Relaxed structures: amorphous SiO2/HfO2 with an oxide layer of 50% Li and 50% Pr

Each slab has the added oxide between SiO2 below and HfO2 above. Learned potentials melted, quenched and relaxed it. DFT then relaxed only its middle, for up to 12 steps.

A slab (Hf24Li4O104Pr4Si24), relaxed in r2SCAN:
160
Lattice="10.5 0 0 0 10.5 0 0 0 28" pbc="T T F"
O 3.533 9.895 5.01
O 1.272 0.677 5.098
O 3.287 2.171 5.065
O 3.229 7.18 5.359
O 9.991 2.781 5.452
Si 2.821 0.724 5.612
O 2.45 4.68 5.576
O 9.232 0.253 5.801
O 5.011 3.895 5.753
Si 0.002 1.269 5.859
O 7.404 2.807 5.909
Si 3.462 3.5 5.972
Si 3.416 8.642 6.04
Si 2.376 6.126 6.27
Si 8.826 3.444 6.38
O 0.836 6.633 6.432
O 8.62 5.064 6.479
Si 6.089 3.212 6.756
O 1.993 8.897 6.836
O 7.237 9.408 6.927
O 4.726 8.61 6.973
Si 8.752 9.887 7.101
O 3.221 0.674 7.219
O 6.768 6.92 7.173
O 9.786 8.64 7.273
O 0.48 1.343 7.419
Si 0.744 7.982 7.362
O 5.498 1.942 7.579
O 3.233 3.182 7.571
Si 7.53 5.58 7.595
Si 6.188 8.374 7.591
O 6.457 4.384 7.808
O 3.021 6.167 7.785
O 9.069 2.975 7.922
Si 3.953 1.817 8.12
O 8.807 0.345 8.42
Si 9.789 1.639 8.479
O 0.817 7.506 8.873
O 7.718 5.741 9.236
O 6.288 8.611 9.176
Si 3.515 6.418 9.311
O 4.898 5.574 9.568
O 3.933 1.567 9.69
O 3.671 7.929 9.719
O 10.291 1.791 9.989
Si 6.396 5.221 10.066
Si 0.963 6.844 10.313
O 2.338 5.88 10.352
O 6.502 3.639 10.491
O 10.329 5.71 10.589
Li 8.633 0.669 10.883
Pr 5.27 8.542 11.179
Si 3.664 1.345 11.272
O 0.982 8.017 11.373
O 2.09 1.686 11.527
Si 0.474 1.921 11.495
O 6.447 6.051 11.524
O 3.898 10.363 11.794
Si 6.349 2.782 11.859
O 7.345 1.549 12.014
O 0.213 3.421 11.96
Si 10.227 4.965 12.024
O 4.733 2.347 12.08
O 10.261 0.689 12.257
O 8.665 4.929 12.389
Li 2.427 6.179 12.403
Si 7.209 5.377 12.821
O 7.048 8.993 12.846
Pr 1.698 9.425 12.892
O 6.485 3.903 13.102
O 0.602 5.781 13.092
O 3.283 7.7 13.131
Pr 8.55 0.456 14.014
O 7.231 6.49 13.979
Si 6.918 8.116 14.184
O 4.184 5.091 14.319
O 0.154 8.506 14.277
Pr 4.669 2.972 14.711
O 9.861 2.181 14.785
Hf 0.102 6.662 14.919
Hf 3.805 6.953 14.911
O 5.458 8.185 14.857
O 2.755 1.72 14.953
O 9.556 4.92 15.191
O 7.979 8.773 15.224
O 7.013 1.546 15.487
O 1.884 6.091 15.498
Si 9.979 3.462 15.706
Li 4.515 9.648 15.669
O 3.119 8.521 16.176
O 0.93 3.557 16.564
O 4.275 0.571 16.845
Hf 2.49 1.58 16.867
O 4.265 6.155 16.853
O 9.788 7.197 16.902
O 8.948 3.201 17.038
O 3.707 3.388 16.999
O 9.3 10.48 17.032
Hf 2.446 5.125 17.221
Hf 7.8 1.407 17.296
Hf 8.212 8.603 17.259
O 1.731 10.211 17.3
O 6.853 7.278 17.743
Si 2.441 8.682 17.703
Li 7.834 5.46 17.788
O 6.81 10.051 17.782
O 2.01 7.049 17.857
O 1.016 1.824 18.484
O 6.241 1.936 18.458
O 6.216 4.86 18.475
Hf 5.194 6.571 18.511
Hf 5.056 0.137 18.569
Hf 0.079 0.013 18.653
Hf 4.9 3.408 18.699
Hf 10.239 3.451 18.653
O 1.063 5.005 18.701
Hf 0.139 6.922 18.746
O 3.861 8.802 18.747
O 1.171 8.784 19.017
O 9.023 1.642 19.133
O 3.721 1.666 19.128
O 3.689 5.104 19.114
O 9.118 5.226 19.124
O 9.126 8.646 19.094
O 4.929 3.424 20.745
O 4.931 6.926 20.742
O 4.929 10.427 20.745
O 10.182 3.419 20.762
O 10.182 6.921 20.762
O 10.18 10.417 20.759
O 2.404 3.424 20.944
O 2.401 6.924 20.939
O 2.402 10.421 20.94
O 7.656 3.427 20.95
O 7.658 6.929 20.951
O 7.654 10.43 20.952
Hf 3.521 1.673 21.226
Hf 8.772 1.677 21.246
Hf 3.52 5.176 21.226
Hf 8.773 5.177 21.246
Hf 3.52 8.674 21.224
Hf 8.772 8.679 21.245
Hf 0.941 3.42 22.341
Hf 6.182 3.428 22.333
Hf 0.94 6.921 22.341
Hf 6.182 6.928 22.331
Hf 0.94 10.419 22.339
Hf 6.181 10.429 22.334
O 4.891 1.68 22.702
O 10.149 1.671 22.715
O 4.889 5.181 22.7
O 10.145 5.169 22.719
O 4.889 8.678 22.698
O 10.145 8.677 22.718
O 2.091 1.67 22.758
O 7.332 1.68 22.768
O 2.088 5.175 22.758
O 7.329 5.178 22.763
O 2.089 8.668 22.758
O 7.329 8.68 22.764

A slab (Hf24Li4O104Pr4Si24), relaxed in r2SCAN:
160
Lattice="10.5 0 0 0 10.5 0 0 0 28" pbc="T T F"
O 6.418 1.572 5.063
O 6.151 4.342 5.089
O 4.098 6.416 5.064
O 1.29 6.825 5.108
O 8.534 3.008 5.236
O 9.166 7.465 5.208
O 7.341 9.453 5.37
O 0.769 2.7 5.635
Si 6.956 3.012 5.632
O 6.619 6.899 5.64
O 4.811 10.078 5.628
O 10.021 4.987 5.698
Si 5.498 5.743 5.696
Si 6.309 0.128 5.822
Si 10.364 6.546 5.838
Si 2.75 7.057 5.803
Si 7.791 7.989 5.923
Si 9.867 3.431 6.043
O 2.774 8.665 6.034
O 2.642 0.963 6.093
Si 3.431 10.082 6.457
Si 2.055 2.389 6.591
O 3.116 3.634 6.611
O 5.06 5.32 7.203
O 2.64 6.227 7.197
O 6.863 2.955 7.265
O 6.517 0.387 7.407
O 10.346 6.828 7.449
O 8.091 8.083 7.53
O 9.66 3.035 7.618
Si 3.524 4.917 7.556
O 1.585 2.335 8.149
O 3.594 10.123 8.063
Si 6.589 1.735 8.293
Si 9.029 7.041 8.369
O 8.13 5.674 8.543
Si 0.245 2.911 8.879
Li 1.226 5.858 8.9
O 5.139 1.509 9.023
O 3.299 4.829 9.138
Si 4.28 0.161 9.398
O 0.384 4.351 9.549
O 7.589 1.766 9.589
O 9.585 7.754 9.683
O 10.483 1.684 9.95
O 5.696 5.195 10.044
Si 7.293 5.453 9.972
O 4.933 9.277 10.107
O 8.089 4.165 10.477
Si 4.126 5.255 10.506
O 3.365 0.748 10.582
O 3.739 6.84 10.831
Si 7.707 2.676 11.001
O 7.676 6.655 10.952
Li 6.702 10.097 10.965
Li 9.93 4.552 11.149
Si 8.817 7.818 11.147
Si 4.429 8.255 11.415
Si 0.025 1.766 11.581
O 3.604 4.141 11.562
O 8.107 9.15 11.584
O 9.089 2.478 11.88
O 6.441 2.65 11.901
O 1.242 2.797 11.95
Si 3.995 0.41 12.064
O 9.995 7.232 12.114
O 3.399 9.33 12.258
O 5.553 0.244 12.376
O 5.595 7.856 12.371
O 0.041 0.445 12.511
Si 2.721 3.145 12.579
O 3.425 1.667 12.937
Si 10.206 7.536 13.727
O 2.601 3.905 13.946
Pr 6.804 9.086 13.883
Si 9.767 0.075 13.959
O 9.421 8.948 13.98
O 8.258 0.661 14.054
O 1.257 7.644 14.125
Pr 6.434 2.083 14.156
O 6.969 4.246 14.53
O 9.405 6.353 14.462
Pr 2.869 9.393 14.996
O 0.305 0.375 15.129
Pr 2.334 5.758 15.146
O 5.307 0.081 15.22
O 3.896 7.411 15.312
Hf 7.744 5.714 15.445
O 6.658 7.411 15.474
O 6.455 2.203 16.913
O 1.665 9.378 16.862
O 8.922 5.168 17.013
O 1.112 5.377 17.019
O 3.844 5.375 17.04
Hf 5.099 7.155 17.016
O 3.945 2.129 17.114
O 9.239 2.064 17.124
O 1.23 2.15 17.129
O 6.361 5.408 17.072
O 9.402 9.132 17.137
Hf 5.199 0.491 17.249
O 4.298 9.114 17.201
Hf 0.117 0.303 17.283
Hf 0.018 3.738 17.589
Hf 5.239 3.759 17.596
Li 0.012 7.41 17.687
O 6.849 0.1 18.322
O 6.797 7.516 18.279
Hf 7.898 1.987 18.567
Hf 8.161 8.983 18.645
Hf 2.707 9.056 18.619
Hf 2.568 2.041 18.675
Hf 2.505 5.622 18.675
Hf 7.824 5.6 18.679
O 1.573 7.385 18.743
O 1.482 0.276 18.881
O 6.727 3.755 18.946
O 1.45 3.822 19.027
O 4.086 7.179 18.965
O 4.049 0.383 19.058
O 9.274 0.354 19.102
O 3.99 3.784 19.144
O 9.231 3.794 19.144
O 9.186 7.18 19.131
O 2.858 2.038 20.763
O 8.108 2.038 20.766
O 2.858 5.54 20.763
O 8.108 5.538 20.766
O 2.859 9.037 20.763
O 8.108 9.036 20.765
O 0.135 2.035 20.966
O 5.387 2.037 20.961
O 0.136 5.534 20.964
O 5.387 5.536 20.96
O 0.136 9.035 20.963
O 5.386 9.037 20.96
Hf 4.275 0.288 21.248
Hf 4.275 3.787 21.246
Hf 4.274 7.287 21.246
Hf 9.525 0.283 21.25
Hf 9.524 3.784 21.252
Hf 9.524 7.284 21.251
Hf 1.613 9.033 22.35
Hf 6.86 9.036 22.35
Hf 1.611 2.034 22.351
Hf 6.861 2.035 22.351
Hf 1.612 5.534 22.351
Hf 6.861 5.536 22.351
O 2.908 0.286 22.72
O 8.157 0.285 22.723
O 2.907 3.786 22.719
O 8.156 3.787 22.724
O 2.908 7.287 22.722
O 8.157 7.287 22.725
O 0.466 0.283 22.776
O 5.715 0.287 22.773
O 0.466 3.784 22.779
O 5.715 3.788 22.774
O 0.468 7.284 22.775
O 5.716 7.287 22.772

A slab (Hf24Li4O104Pr4Si24), relaxed in r2SCAN:
160
Lattice="10.5 0 0 0 10.5 0 0 0 28" pbc="T T F"
O 2.559 4.74 5.017
O 4.433 6.752 5.031
O 5.259 4.156 5.087
O 10.474 4.151 5.354
Si 4.066 5.213 5.465
O 2.59 8.597 5.464
O 5.133 9.379 5.527
O 5.955 1.586 5.572
O 10.284 9.016 5.742
O 7.864 3.404 5.765
Si 4.122 8.143 5.87
Si 6.244 3.152 5.951
Si 1.242 4.993 5.969
O 0.971 6.608 6
O 7.634 10.082 6.028
Si 6.064 0.06 6.185
Si 1.165 8.214 6.171
Si 9.262 3.897 6.429
Si 8.955 9.348 6.667
O 3.843 5.244 7.064
O 9.126 5.378 7.071
O 8.441 7.936 7.241
O 5.896 3.523 7.497
O 1.379 4.453 7.52
O 4.256 7.725 7.468
O 9.848 2.943 7.643
O 5.434 0.229 7.685
O 1.408 8.662 7.704
O 6.817 6.023 7.845
Si 8.358 6.497 7.921
O 9.446 10.3 7.881
Si 3.867 6.323 8.258
Si 0.545 3.571 8.618
Si 6.134 4.733 8.558
O 2.59 6.715 9.141
Si 1.757 8.141 9.191
Si 5.897 10.465 9.209
O 7.347 0.666 9.32
O 4.8 5.453 9.262
Si 8.885 0.173 9.353
O 1.735 2.829 9.445
O 8.795 6.709 9.463
O 5.962 8.922 9.743
O 7.057 4.332 9.82
O 10.011 3.942 9.879
O 4.794 0.798 10.029
O 9.801 1.311 9.997
O 0.487 7.739 10.037
O 2.592 9.195 10.101
O 8.88 9.31 10.201
Si 9.449 7.831 10.466
Li 3.589 5.827 10.814
Si 9.683 2.668 10.91
O 6.585 6.593 11.025
Si 1.97 3.098 11.075
Si 5.91 8.055 11.153
Si 7.207 5.104 11.304
O 2.465 4.56 11.402
O 4.313 7.689 11.357
Si 4.321 1.052 11.527
O 3.091 2.037 11.593
Si 3.142 8.812 11.597
O 8.257 2.399 11.678
O 0.54 2.678 11.824
O 9.312 7.604 12.042
O 8.576 5.048 12.093
O 6.234 4.087 12.217
O 3.844 10.148 12.246
O 5.659 1.54 12.355
Li 10.266 5.731 12.449
O 6.473 8.925 12.365
O 2.023 8.1 12.475
Si 6.907 2.644 12.577
Li 2.842 4.932 13.169
Hf 8.086 8.161 13.575
O 1.178 5.836 13.748
O 6.676 6.591 13.802
Si 1.939 7.268 13.926
O 7.241 2.416 14.14
O 3.502 6.771 14.158
O 8.214 10.055 14.163
Pr 5.991 0.185 14.498
O 9.933 3.642 14.481
O 2.926 3.705 14.542
Pr 8.041 4.905 14.816
O 8.995 7.158 14.979
O 1.404 8.304 14.981
Hf 5.214 6.662 15.089
Pr 9.347 1.439 15.337
Hf 1.119 4.147 15.312
O 5.95 8.547 15.358
O 5.567 4.709 15.483
Hf 4.201 3.359 16.013
O 4.606 1.45 16.069
O 0.966 2.248 16.173
O 1.095 5.678 16.555
Pr 10.477 7.961 16.663
O 6.746 0.14 16.798
O 9.661 10.207 16.767
O 8.738 5.032 16.972
O 5.498 6.753 17.178
O 2.808 3.754 17.386
Hf 6.317 8.682 17.356
O 1.817 10.397 17.436
O 8.73 2.262 17.621
O 5.442 3.263 17.905
Hf 1.575 1.885 18.038
Hf 5.327 1.158 18.055
O 4.656 9.516 18.078
O 1.897 7.687 18.185
O 8.087 8.66 18.227
Hf 8.777 0.281 18.41
Hf 1.709 5.456 18.442
O 0.525 3.631 18.587
Hf 9.086 4.098 18.569
Hf 5.425 5.162 18.576
Hf 2.705 9.375 18.714
O 3.449 1.167 19.006
Li 8.65 7.074 19.028
O 0.085 0.929 19.129
O 7.198 5.768 19.134
O 3.636 5.875 19.102
O 10.358 6.089 19.072
O 6.962 0.931 19.167
O 1.832 4.774 20.733
O 5.333 4.774 20.733
O 8.834 4.774 20.732
O 1.833 10.023 20.735
O 5.332 10.024 20.735
O 8.835 10.023 20.735
O 1.833 2.049 20.927
O 5.333 2.049 20.929
O 8.83 2.05 20.927
O 1.832 7.301 20.925
O 5.333 7.3 20.928
O 8.832 7.3 20.927
Hf 0.081 0.934 21.216
Hf 3.582 0.934 21.217
Hf 7.082 0.935 21.218
Hf 0.082 6.184 21.215
Hf 3.582 6.185 21.215
Hf 7.082 6.185 21.216
Hf 1.833 3.52 22.316
Hf 5.333 3.521 22.316
Hf 8.832 3.521 22.316
Hf 1.833 8.77 22.317
Hf 5.333 8.771 22.318
Hf 8.834 8.77 22.318
O 0.082 2.373 22.739
O 3.583 2.373 22.742
O 7.082 2.372 22.745
O 0.081 4.815 22.689
O 3.581 4.815 22.689
O 7.084 4.814 22.689
O 0.083 7.622 22.741
O 3.582 7.623 22.741
O 7.083 7.622 22.743
O 0.083 10.065 22.692
O 3.582 10.064 22.693
O 7.082 10.063 22.692

A slab (Hf24Li4O104Pr4Si24), relaxed in r2SCAN:
160
Lattice="10.5 0 0 0 10.5 0 0 0 28" pbc="T T F"
O 8.712 0.802 5.038
O 3.571 0.845 5.205
O 0.924 1.578 5.152
O 3.072 6.178 5.193
O 9.361 3.34 5.28
O 2.744 3.464 5.293
O 6.132 10.405 5.436
O 8.337 8.736 5.479
Si 9.87 1.815 5.617
O 0.664 5.128 5.601
Si 2.43 1.911 5.721
O 8.807 6.131 5.689
O 4.128 8.732 5.663
Si 2.249 4.91 5.842
Si 7.721 10.218 5.781
Si 9.651 4.77 6.023
Si 4.583 10.281 5.962
Si 3.612 7.319 6.25
Si 8.448 7.494 6.519
O 4.711 6.505 7.128
O 9.931 1.533 7.221
O 7.008 7.413 7.213
O 2.51 1.845 7.349
O 2.352 7.602 7.259
O 7.852 10.403 7.394
O 2.392 4.998 7.467
O 4.439 0.126 7.565
O 9.295 4.494 7.596
O 9.434 7.773 7.797
O 7.606 2.42 7.89
O 6.715 4.896 7.978
Si 6.062 6.389 7.988
Si 8.604 1.15 8.075
Si 7.96 3.932 8.348
Si 2.115 6.365 8.298
Si 3.667 1.329 8.367
O 4.771 2.489 8.743
O 0.73 6.551 9.083
Si 10.017 7.589 9.265
O 2.938 0.401 9.465
O 3.207 6.344 9.498
O 5.988 6.947 9.504
O 9.043 0.832 9.604
O 8.201 4.181 9.918
O 10.415 9.059 9.853
O 8.953 6.883 10.264
Si 4.681 2.781 10.431
O 4.705 4.383 10.576
Si 9.958 10.43 10.621
Si 2.5 0.784 10.947
Si 8.505 5.422 10.939
Si 3.685 5.622 10.872
O 0.823 0.829 11.065
O 3.152 2.299 11.08
Si 6.105 7.127 11.124
O 5.797 1.944 11.193
O 4.559 6.818 11.627
O 7.122 5.932 11.667
O 6.634 8.545 11.659
O 2.461 5.186 11.754
O 9.665 4.902 11.856
Li 2.873 8.161 11.918
O 9.166 10.13 11.982
O 2.92 10.2 12.038
Li 8.567 8.147 12.081
Pr 6.696 0.295 12.466
O 0.969 8.094 12.542
Pr 0.921 3.95 12.744
Pr 1.178 10.196 13.584
O 9.191 7.136 13.726
Si 0.289 7.354 13.789
O 1.109 5.98 14.11
O 5.15 0.516 14.202
O 0.639 1.885 14.23
O 7.985 1.294 14.345
O 9.303 4.279 14.495
O 3.795 6.079 14.618
O 2.23 3.962 14.89
O 6.425 7.093 14.96
O 4.276 8.57 14.98
O 2.844 0.403 15.13
Si 2.34 5.569 15.139
Hf 8.088 5.894 15.098
O 0.639 8.352 15.076
Hf 9.39 2.494 15.179
Si 4.859 7.088 15.38
Si 4.429 10.137 15.458
Pr 6.118 2.355 15.643
O 6.77 4.553 15.602
Li 7.728 10.019 15.596
Hf 2.138 2.15 15.893
O 5.975 10.317 16.343
O 3.914 2.78 16.464
O 1.948 6.232 16.57
O 0.354 2.769 16.657
O 9.1 9.43 16.672
O 8.291 2.511 16.84
O 9.087 6.603 16.77
O 4.681 6.611 16.957
Hf 0.313 8.079 17.087
O 3.831 9.907 17.106
Li 5.843 4.95 17.417
O 0.763 9.932 17.777
O 5.905 2.876 17.952
O 2.212 1.634 18.113
Hf 3.208 6.289 18.343
Hf 5.72 9.866 18.316
O 2.228 4.317 18.397
O 1.941 7.904 18.45
Hf 3.939 2.893 18.489
O 7.175 8.427 18.508
Hf 8.998 10.077 18.499
O 7.299 0.687 18.645
Hf 0.657 3.073 18.585
O 7.322 4.948 18.562
Hf 8.168 6.697 18.614
Hf 2.612 9.89 18.627
Hf 7.738 2.931 18.663
O 9.746 8.094 19.016
O 4.5 0.945 19.131
O 9.836 1.422 19.092
O 9.826 4.458 19.077
O 4.538 4.808 19.08
O 4.403 8.414 19.119
O 3.231 2.928 20.702
O 8.485 2.946 20.702
O 3.236 6.417 20.708
O 8.488 6.445 20.7
O 3.23 9.94 20.711
O 8.482 9.934 20.71
O 0.508 2.939 20.904
O 5.76 2.937 20.89
O 0.515 6.44 20.901
O 5.761 6.433 20.891
O 0.509 9.936 20.916
O 5.755 9.938 20.906
Hf 4.639 1.188 21.192
Hf 9.896 1.189 21.194
Hf 4.64 4.683 21.186
Hf 9.895 4.691 21.187
Hf 4.647 8.182 21.189
Hf 9.895 8.186 21.199
Hf 1.979 2.935 22.291
Hf 7.224 2.941 22.282
Hf 1.979 6.431 22.293
Hf 7.229 6.436 22.282
Hf 1.98 9.935 22.3
Hf 7.227 9.938 22.29
O 0.829 1.189 22.724
O 3.27 1.188 22.668
O 6.077 1.194 22.715
O 8.515 1.195 22.656
O 0.826 4.689 22.72
O 3.269 4.674 22.662
O 6.074 4.688 22.712
O 8.516 4.695 22.653
O 0.831 8.181 22.73
O 3.271 8.178 22.656
O 6.08 8.184 22.714
O 8.519 8.187 22.666

A slab (Hf24Li4O104Pr4Si24), relaxed in r2SCAN:
160
Lattice="10.5 0 0 0 10.5 0 0 0 29" pbc="T T F"
O 4.519 5.859 5.392
O 6.736 7.377 5.531
O 4.384 8.617 5.494
O 4.951 3.143 5.727
O 5.227 0.574 5.929
O 8.844 5.83 5.87
Si 5.155 7.275 5.915
O 8.979 3.137 6.068
O 2.621 10.382 6.181
O 0.638 4.596 6.326
Si 4.517 4.554 6.383
Si 4.161 9.939 6.4
Si 8.043 7.101 6.466
O 9.036 8.365 6.528
O 8.569 0.456 6.575
O 1.422 2.11 6.636
Si 9.541 4.578 6.585
Si 5.426 1.963 6.744
Si 8.461 1.982 7.09
O 3.075 4.313 7.077
Si 1.598 0.597 7.217
Si 1.624 3.633 7.19
O 6.899 2.22 7.309
Si 9.264 9.726 7.365
O 0.322 10.137 7.409
O 5.689 4.797 7.49
O 5.017 7.252 7.542
O 7.51 6.721 7.964
O 4.37 9.854 8.04
O 4.508 1.939 8.098
O 9.303 4.631 8.219
Si 6.006 6.187 8.262
O 9.339 2.092 8.472
O 2.257 0.732 8.695
O 1.1 3.578 8.743
O 8.564 9.489 8.832
Si 3.866 0.668 8.881
Si 10.008 3.449 9.104
O 5.59 6.322 9.793
Li 5.875 8.347 10.147
Si 8.729 9.742 10.449
O 4.124 0.637 10.486
O 9.892 3.173 10.68
O 8.537 0.84 10.869
O 10.223 9.275 10.943
O 5.066 3.932 11.044
Si 5.735 5.336 11.145
O 7.425 5.26 11.073
O 7.579 8.824 11.051
Li 4.672 2.328 11.536
O 4.897 8.912 11.635
O 2.25 9.553 11.638
Si 9.15 2.107 11.691
Si 3.799 10.029 11.722
Si 0.813 8.958 12.106
Si 8.29 4.777 12.326
O 9.786 5.387 12.366
O 5.317 6.284 12.376
O 0.981 7.369 12.416
O 8.164 3.153 12.474
O 10.105 1.498 12.853
Pr 6.728 8.118 13.028
O 3.978 0.453 13.076
Si 0.366 6.152 13.308
O 0.298 9.622 13.503
O 1.526 5.042 13.646
O 7.599 5.562 13.579
Li 4.14 6.135 13.848
O 8.141 10.346 13.839
Si 9.68 0.265 13.88
Si 4.469 0.021 14.596
O 5.223 9.087 14.559
O 10.229 6.741 14.689
O 6.091 3.75 14.936
Si 6.73 5.196 14.9
O 5.528 1.14 15.108
Si 2.032 4.554 15.127
O 5.647 6.399 15.074
O 2.984 3.184 15.162
O 9.965 0.727 15.43
O 7.693 8.265 15.531
O 2.94 5.766 15.651
O 3.261 10.412 15.652
O 7.876 5.362 16.045
Pr 1.586 1.439 16.056
O 0.749 4.199 16.056
Hf 4.857 2.768 16.225
Pr 7.623 0.493 16.292
Hf 9.056 7.013 16.264
Hf 5.802 8.043 16.318
O 4.83 4.441 17.329
O 3.973 7.875 17.284
O 5.772 9.811 17.366
O 6.36 2.267 17.594
Hf 3.51 5.926 17.64
O 3.906 1.591 17.719
O 9.441 8.428 17.67
O 6.699 7.07 17.829
O 1.473 2.608 17.993
O 9.117 3.234 17.98
O 1.838 10.308 18.011
Hf 0.343 4.324 18.077
O 9.433 5.917 18.102
Hf 3.877 9.883 18.144
Pr 7.183 4.6 18.199
O 8.869 0.521 18.383
O 1.79 5.653 18.521
Hf 0.008 9.841 18.676
Hf 5.274 2.078 19.474
O 4.361 5.97 19.459
Hf 2.204 1.761 19.63
Hf 9.169 2.097 19.61
Hf 8.82 7.318 19.591
Hf 5.701 7.38 19.653
O 4.166 8.704 19.819
O 3.937 0.615 19.887
O 0.374 0.856 19.986
O 7.247 2.901 20.022
O 3.772 3.22 20.017
O 0.262 3.49 20.047
O 7.378 5.993 20.05
O 0.077 8.467 20.05
O 7.399 8.656 20.036
Li 2.501 6.046 20.3
O 2.095 2.126 21.716
O 5.587 2.124 21.717
O 9.082 2.124 21.718
O 2.091 7.382 21.691
O 5.585 7.377 21.695
O 9.083 7.379 21.692
O 9.088 4.649 21.907
O 2.091 4.652 21.901
O 5.587 4.65 21.912
O 2.094 9.909 21.889
O 5.596 9.907 21.892
O 9.091 9.907 21.89
Hf 0.34 3.538 22.199
Hf 3.839 3.535 22.203
Hf 7.336 3.536 22.205
Hf 0.342 8.792 22.17
Hf 3.843 8.79 22.171
Hf 7.342 8.789 22.174
Hf 2.095 0.868 23.294
Hf 5.594 0.868 23.296
Hf 9.092 0.868 23.295
Hf 2.091 6.13 23.28
Hf 5.587 6.13 23.287
Hf 9.089 6.13 23.282
O 0.338 7.422 23.641
O 3.837 7.422 23.649
O 0.341 2.163 23.669
O 3.841 2.162 23.678
O 7.336 2.164 23.679
O 0.341 4.983 23.716
O 3.836 4.98 23.724
O 7.339 4.983 23.722
O 7.336 7.423 23.65
O 0.343 10.22 23.708
O 3.845 10.218 23.708
O 7.346 10.219 23.713

A slab (Hf24Li4O104Pr4Si24), relaxed in r2SCAN:
160
Lattice="10.5 0 0 0 10.5 0 0 0 28" pbc="T T F"
O 7.79 6.24 5.107
O 10.41 6.859 5.097
O 4.939 6.402 5.159
O 6.233 4.165 5.332
O 9.533 4.225 5.438
O 2.525 7.428 5.482
O 0.733 9.463 5.469
O 2.498 0.951 5.647
O 7.831 2.153 5.729
Si 6.339 5.727 5.662
Si 9.263 5.832 5.69
O 10.414 1.648 5.754
Si 0.988 7.881 5.818
O 5.089 1.95 5.891
Si 1.001 0.464 6.095
Si 6.422 2.822 6.2
Si 9.294 2.764 6.163
Si 3.802 6.824 6.274
Si 3.625 1.691 6.559
O 2.949 3.075 7.046
O 4.55 7.909 7.239
O 3.467 5.588 7.307
O 6.349 5.993 7.269
O 9.305 6.053 7.314
O 0.857 7.606 7.42
O 0.977 0.293 7.701
O 1.061 4.887 7.657
O 7.126 8.416 7.744
O 3.947 0.714 7.792
O 9.174 3.035 7.787
O 6.599 3.22 7.787
Si 2.572 4.368 7.92
Si 0.24 6.236 8.05
Si 5.906 7.375 7.974
O 9.079 9.995 8.432
O 6.504 0.295 8.537
Si 7.905 3.385 8.764
Si 7.565 9.588 8.763
Si 0.059 10.375 8.949
Si 4.953 0.573 9.017
O 3.01 4.044 9.421
O 5.649 7.166 9.548
O 7.963 4.766 9.643
O 0.223 6.41 9.645
O 0.866 9.27 9.808
O 4.768 1.974 9.876
O 4.543 9.824 9.942
O 10.221 1.062 9.957
O 8.001 2.326 10.036
O 7.441 9.005 10.27
Si 3.493 2.926 10.491
O 2.229 1.929 10.727
Si 6.487 7.787 10.784
Si 9.169 1.672 11.036
Si 8.008 5.173 11.269
Si 0.388 6.241 11.265
Si 1.249 9.093 11.366
O 7.349 6.649 11.452
Si 4.275 9.462 11.514
O 2.814 8.738 11.625
O 4.104 3.528 11.821
O 1.677 5.523 11.807
O 9.538 5.484 11.761
O 10.33 2.482 11.886
O 0.355 7.826 11.928
O 5.465 8.377 11.905
Si 1.258 1.674 12.014
Pr 6.137 2.093 12.046
O 1.015 0.018 12.142
O 8.299 0.887 12.113
O 7.235 4.162 12.223
O 4.395 0.256 12.398
O 1.946 2.111 13.388
Pr 2.533 4.421 13.638
Li 9.225 0.257 13.881
Li 6.485 5.09 13.986
O 5.44 2.123 14.133
Pr 2.839 10.497 14.382
O 7.413 6.83 14.512
Hf 6.335 8.436 14.641
O 4.356 8.695 14.554
Pr 9.84 7.569 14.677
O 7.888 9.677 14.71
O 4.338 5.238 14.808
O 0.621 9.709 14.805
O 1.085 5.83 15.019
O 7.162 3.804 15.411
Li 3.248 7.299 15.379
Si 6.18 2.505 15.463
O 6.686 1.206 16.303
O 2.454 0.913 16.488
O 2.396 3.682 16.524
O 9.559 0.904 16.612
O 5.106 2.933 16.611
O 9.444 6.217 16.583
O 6.337 8.734 16.627
Hf 4.237 4.782 16.735
O 2.374 8.835 16.67
O 9.551 8.805 16.736
O 9.642 3.741 16.825
Hf 0.813 5.003 16.918
Hf 0.778 10.196 16.89
Hf 7.942 10.189 16.911
Hf 7.897 4.933 17.01
O 5.889 5.877 17.195
O 2.929 6.199 17.154
Li 3.929 10.015 17.402
Hf 2.562 2.269 18.126
Hf 9.581 2.253 18.217
Hf 5.944 2.063 18.344
Hf 9.534 7.512 18.296
Hf 6.192 7.577 18.288
Hf 2.407 7.715 18.288
O 0.818 1.155 18.416
O 0.741 6.414 18.386
O 4.292 1.032 18.469
O 7.791 1.049 18.517
O 7.653 3.626 18.545
O 7.881 6.366 18.556
O 0.871 3.663 18.69
O 4.223 3.713 18.716
O 4.327 8.488 18.662
O 7.8 8.91 18.688
O 0.73 8.964 18.705
O 2.535 2.497 20.367
O 6.032 2.496 20.367
O 9.533 2.496 20.368
O 2.531 7.746 20.368
O 6.034 7.746 20.37
O 9.533 7.746 20.37
O 2.537 5.022 20.56
O 6.033 5.021 20.563
O 9.534 5.02 20.566
O 2.535 10.272 20.563
O 6.036 10.271 20.562
O 9.533 10.27 20.567
Hf 0.785 3.908 20.851
Hf 4.284 3.907 20.852
Hf 7.783 3.908 20.852
Hf 0.784 9.157 20.854
Hf 4.284 9.158 20.852
Hf 7.784 9.157 20.856
Hf 2.535 1.244 21.95
Hf 6.035 1.242 21.95
Hf 9.534 1.243 21.952
Hf 2.536 6.492 21.95
Hf 6.034 6.492 21.952
Hf 9.535 6.492 21.953
O 0.785 2.534 22.321
O 4.284 2.535 22.323
O 7.78 2.534 22.322
O 0.784 7.782 22.325
O 4.28 7.785 22.322
O 7.783 7.785 22.328
O 0.785 0.095 22.377
O 4.285 0.095 22.377
O 7.783 0.095 22.381
O 0.787 5.342 22.376
O 4.285 5.345 22.379
O 7.782 5.346 22.376
